Relaxed structures from a DFT study of these cases:
- solid Ba(C5Me5)2(C4H13N3) (C4H13N3 has SMILES NCCNCCN); molecular crystal, 4 formula units per primitive cell, an ordered model of a disordered crystal
- gaseous Ba(C5Me5)2(C4H13N3) (C4H13N3 has SMILES NCCNCCN); 4 formula units per primitive cell, an ordered model of a disordered crystal

They can include metastable forms, forms that only their symmetry keeps from distorting, and reference structures, such as a clean host or a free molecule. Many lattices were held, and may come from another functional.

The crystal (BaC24H43N3), relaxed in rev-vdW-DF2 with the lattice free:
{"group": "C2/c", "cell": {"a": 21.369, "b": 19.99, "c": 15.195, "beta": 130.37}, "sites": [["Ba", "8f", 0.227, 0.1434, 0.2437], ["C", "8f", 0.0181, 0.0848, 0.998], ["C", "8f", 0.02, 0.1932, 0.1554], ["C", "8f", 0.0553, 0.1534, 0.0278], ["C", "8f", 0.0573, 0.2013, 0.0994], ["C", "8f", 0.0825, 0.2992, 0.6957], ["C", "8f", 0.0966, 0.1817, 0.9916], ["C", "8f", 0.1006, 0.2587, 0.1082], ["C", "8f", 0.1018, 0.3647, 0.4179], ["C", "8f", 0.1032, 0.4934, 0.5388], ["C", "8f", 0.1033, 0.0394, 0.3126], ["C", "8f", 0.1051, 0.1513, 0.9095], ["C", "8f", 0.1133, 0.323, 0.169], ["C", "8f", 0.1184, 0.2341, 0.6937], ["C", "8f", 0.119, 0.4122, 0.7809], ["C", "8f", 0.1245, 0.2465, 0.0413], ["C", "8f", 0.1619, 0.2967, 0.0144], ["C", "8f", 0.1768, 0.4047, 0.509], ["C", "8f", 0.1779, 0.4619, 0.5661], ["C", "8f", 0.1898, 0.4543, 0.8799], ["C", "8f", 0.1916, 0.0529, 0.3706], ["C", "8f", 0.2101, 0.0498, 0.786], ["C", "8f", 0.2169, 0.1553, 0.4961], ["C", "8f", 0.2406, 0.0122, 0.3592], ["C", "8f", 0.2426, 0.1043, 0.4521], ["H", "8f", 0.0026, 0.2413, 0.339], ["H", "8f", 0.0074, 0.0691, 0.5893], ["H", "8f", 0.0326, 0.1585, 0.3937], ["H", "8f", 0.0327, 0.0825, 0.5], ["H", "8f", 0.0419, 0.2884, 0.716], ["H", "8f", 0.0428, 0.322, 0.6087], ["H", "8f", 0.0566, 0.4559, 0.5151], ["H", "8f", 0.0598, 0.0513, 0.2193], ["H", "8f", 0.0599, 0.359, 0.4365], ["H", "8f", 0.0619, 0.045, 0.0578], ["H", "8f", 0.0628, 0.1733, 0.2445], ["H", "8f", 0.0648, 0.3882, 0.3313], ["H", "8f", 0.0693, 0.196, 0.6474], ["H", "8f", 0.0702, 0.1792, 0.827], ["H", "8f", 0.0719, 0.4079, 0.791], ["H", "8f", 0.072, 0.4715, 0.9645], ["H", "8f", 0.0749, 0.3643, 0.1079], ["H", "8f", 0.082, 0.0995, 0.8872], ["H", "8f", 0.0833, 0.0687, 0.352], ["H", "8f", 0.0887, 0.4371, 0.6971], ["H", "8f", 0.0931, 0.014, 0.8189], ["H", "8f", 0.0981, 0.3179, 0.2255], ["H", "8f", 0.1097, 0.2521, 0.5533], ["H", "8f", 0.1145, 0.3263, 0.9359], ["H", "8f", 0.1175, 0.3139, 0.4091], ["H", "8f", 0.1175, 0.4772, 0.1114], ["H", "8f", 0.1598, 0.0399, 0.6929], ["H", "8f", 0.1629, 0.1852, 0.4268], ["H", "8f", 0.1661, 0.4986, 0.3868], ["H", "8f", 0.1669, 0.2165, 0.7831], ["H", "8f", 0.1695, 0.1496, 0.9447], ["H", "8f", 0.1775, 0.341, 0.2239], ["H", "8f", 0.1819, 0.3259, 0.8593], ["H", "8f", 0.1848, 0.0866, 0.8103], ["H", "8f", 0.1849, 0.2016, 0.6466], ["H", "8f", 0.1957, 0.0149, 0.0551], ["H", "8f", 0.1999, 0.1312, 0.5439], ["H", "8f", 0.2004, 0.2724, 0.9985], ["H", "8f", 0.201, 0.3333, 0.0846], ["H", "8f", 0.2199, 0.4277, 0.9622], ["H", "8f", 0.2325, 0.4972, 0.3082], ["H", "8f", 0.2331, 0.3092, 0.4437], ["H", "8f", 0.2403, 0.4246, 0.205], ["N", "8f", 0.1483, 0.3465, 0.7782], ["N", "8f", 0.1562, 0.2447, 0.6404], ["N", "8f", 0.2473, 0.034, 0.1317]]}

A free molecule (1 Ba, 24 C, 43 H and 3 N atoms), relaxed in rev-vdW-DF2:
71
pbc="F F F"
H -2.027 0.893 3.365
H -2.837 -0.499 4.098
H -1.077 -0.498 3.926
H -1.404 -3.89 2.835
H -0.404 -2.557 3.412
H 0.074 -3.481 1.961
H -4.797 0.692 1.337
H -3.85 1.374 0.007
H -3.367 1.673 1.689
H -0.634 -3.906 -0.365
H -1.905 -3.482 -1.538
H -2.298 -4.439 -0.111
H -4.597 -1.328 -1.355
H -3.109 -1.781 -2.194
H -3.448 -0.074 -1.834
H -1.717 4.145 -2.08
H -2.459 3.364 -0.673
H -2.142 2.43 -2.147
H -0.514 2.965 2.478
H -1.763 3.55 1.363
H -0.399 4.593 1.798
H 1.448 1.471 -3.577
H 0.855 3.124 -3.781
H -0.303 1.808 -3.577
H 2.786 3.74 1.742
H 3.226 2.039 1.557
H 1.828 2.506 2.562
H 3.832 2.739 -1.637
H 3.232 1.181 -2.207
H 3.813 1.364 -0.531
H 3.664 -1.698 2.444
H 3.664 -0.341 1.301
H 1.995 -0.83 -3.235
H 1.373 -2.382 -3.83
H 3.832 -2.665 0.273
H 2.174 -2.985 0.829
H 2.966 -2.915 -2.139
H 1.366 -3.238 -1.435
H 1.939 0.117 2.785
H 1.284 -1.393 2.687
H -0.623 -1.985 -2.521
H -0.318 -0.582 -3.327
H 2.883 -0.758 -0.962
C -2.013 -0.21 3.417
C -0.788 -3.035 2.494
C -3.764 0.907 1.003
C -1.688 -3.584 -0.461
C -3.517 -1.1 -1.428
C -1.729 3.214 -1.483
C -0.679 3.551 1.554
C 0.678 2.181 -3.229
C 2.363 2.725 1.62
C 3.234 1.858 -1.333
C 3.067 -1.198 1.658
C 1.379 -1.702 -2.957
C 2.86 -2.18 0.51
C 2.032 -2.428 -1.785
C -2.14 -0.84 2.06
C -1.568 -2.076 1.643
C -2.912 -0.328 0.977
C -1.982 -2.326 0.303
C -2.812 -1.245 -0.109
C -0.368 2.863 -0.953
C 0.096 3.014 0.385
C 0.714 2.375 -1.741
C 1.465 2.619 0.422
C 1.848 2.226 -0.893
N 1.781 -0.673 2.153
N 0.038 -1.206 -2.599
N 2.267 -1.521 -0.658
Ba -0.105 0.063 0.036

A free molecule (1 Ba, 24 C, 43 H and 3 N atoms), relaxed in rev-vdW-DF2:
71
pbc="F F F"
H -1.281 1.168 -3.796
H -0.057 0.617 -4.946
H -0.783 -0.537 -3.822
H 2.62 -1.346 -4.077
H 1.069 -1.93 -3.456
H 2.538 -2.088 -2.472
H 0.529 4.042 -2.894
H -0.201 3.738 -1.316
H -0.95 3.087 -2.796
H 4.083 0.521 -0.052
H 4.71 0.216 -1.678
H 3.778 -1.037 -0.848
H 3.093 3.763 -1.17
H 3.388 2.617 0.138
H 1.854 3.527 0.065
H -2.657 -2.209 3.593
H -3.014 -0.759 2.653
H -1.56 -0.83 3.683
H -3.394 -1.892 -0.999
H -3.86 -1.321 0.624
H -3.929 -3.042 0.228
H 0.86 -3.282 3.642
H 0.595 -1.54 3.779
H 1.93 -2.174 2.78
H -1.619 -4.38 -1.618
H -0.049 -3.684 -2.055
H -1.535 -2.743 -2.28
H 1.716 -3.747 -0.815
H 1.758 -4.56 0.758
H 2.47 -2.952 0.579
H 1.449 2.224 3.907
H 0.321 0.859 3.794
H -3.622 1.044 0.958
H -4.008 2.49 0.004
H -0.675 3.166 3.381
H 0.295 3.273 1.896
H -2.777 3.257 1.895
H -1.677 3.377 0.504
H 2.193 0.205 2.586
H 2.286 1.609 1.728
H -2.233 1.855 -1.514
H -3.118 0.492 -1.248
H -1.659 1.129 2.407
C -0.41 0.5 -3.904
C 2 -1.417 -3.162
C 0.016 3.267 -2.293
C 3.835 0.052 -1.021
C 2.605 2.989 -0.546
C -2.187 -1.413 2.984
C -3.331 -2.122 0.081
C 0.874 -2.336 3.067
C -1.022 -3.449 -1.599
C 1.614 -3.579 0.268
C 0.834 1.635 3.2
C -3.178 1.831 0.325
C -0.205 2.56 2.576
C -2.202 2.656 1.157
C 0.664 0.802 -2.898
C 1.736 -0.07 -2.554
C 0.832 2.013 -2.167
C 2.564 0.599 -1.607
C 2.006 1.887 -1.37
C -1.397 -1.961 1.831
C -1.912 -2.283 0.543
C -0.036 -2.378 1.874
C -0.872 -2.902 -0.208
C 0.29 -2.961 0.615
N 1.633 0.952 2.166
N -2.495 1.169 -0.8
N -1.191 1.809 1.795
Ba 0.059 -0.073 -0.083

A free molecule (1 Ba, 24 C, 43 H and 3 N atoms), relaxed in rev-vdW-DF2:
71
pbc="F F F"
H 0.209 3.999 0.177
H 1.837 4.669 0.057
H 1.118 3.9 -1.356
H 3.791 2.331 -2.301
H 2.057 2.337 -2.649
H 2.957 0.808 -2.638
H 1.84 3.546 3.008
H 1.113 2.034 3.551
H 0.214 3.12 2.464
H 3.785 -1.477 0.34
H 5.013 -0.289 -0.122
H 3.818 -0.827 -1.313
H 3.937 0.059 3.023
H 2.767 -1.148 2.48
H 2.257 0.172 3.556
H -3.915 -2.864 -1.149
H -3.703 -1.119 -1.307
H -3.602 -1.899 0.294
H -0.887 -0.6 -3.876
H -2.533 -0.628 -3.189
H -1.934 -1.998 -4.13
H -1.608 -4.571 1.148
H -2.228 -3.017 1.715
H -0.523 -3.462 1.989
H 1.21 -2.964 -3.782
H 2.323 -2.409 -2.521
H 1.369 -1.235 -3.447
H 2.435 -3.395 -0.6
H 1.406 -4.745 -0.091
H 1.665 -3.376 0.997
H -2.476 0.077 4.01
H -2.82 -0.861 2.544
H -3.228 1.278 -1.797
H -3.025 3.029 -1.995
H -3.611 1.56 2.53
H -1.908 2.071 2.537
H -3.808 2.706 0.231
H -2.087 3.13 0.371
H -0.598 -1.317 3.067
H -0.187 0.268 3.247
H -0.649 2.704 -1.759
H -1.154 1.534 -2.804
H -3.088 0.361 0.448
C 1.21 3.814 -0.259
C 2.85 1.777 -2.123
C 1.214 2.696 2.674
C 3.947 -0.56 -0.251
C 2.891 -0.068 2.686
C -3.324 -2.008 -0.77
C -1.636 -1.243 -3.378
C -1.349 -3.5 1.255
C 1.331 -2.229 -2.964
C 1.506 -3.644 -0.065
C -2.212 -0.031 2.941
C -2.618 2.14 -1.477
C -2.587 1.259 2.219
C -2.778 2.34 0.026
C 1.793 2.495 0.156
C 2.55 1.607 -0.661
C 1.802 1.989 1.488
C 3.03 0.553 0.168
C 2.566 0.787 1.495
C -1.847 -2.201 -0.957
C -1.1 -1.866 -2.122
C -0.972 -2.871 -0.054
C 0.235 -2.331 -1.942
C 0.314 -2.953 -0.662
N -0.794 -0.372 2.725
N -1.216 1.854 -1.834
N -2.465 1.114 0.766
Ba 0.112 -0.042 -0.038
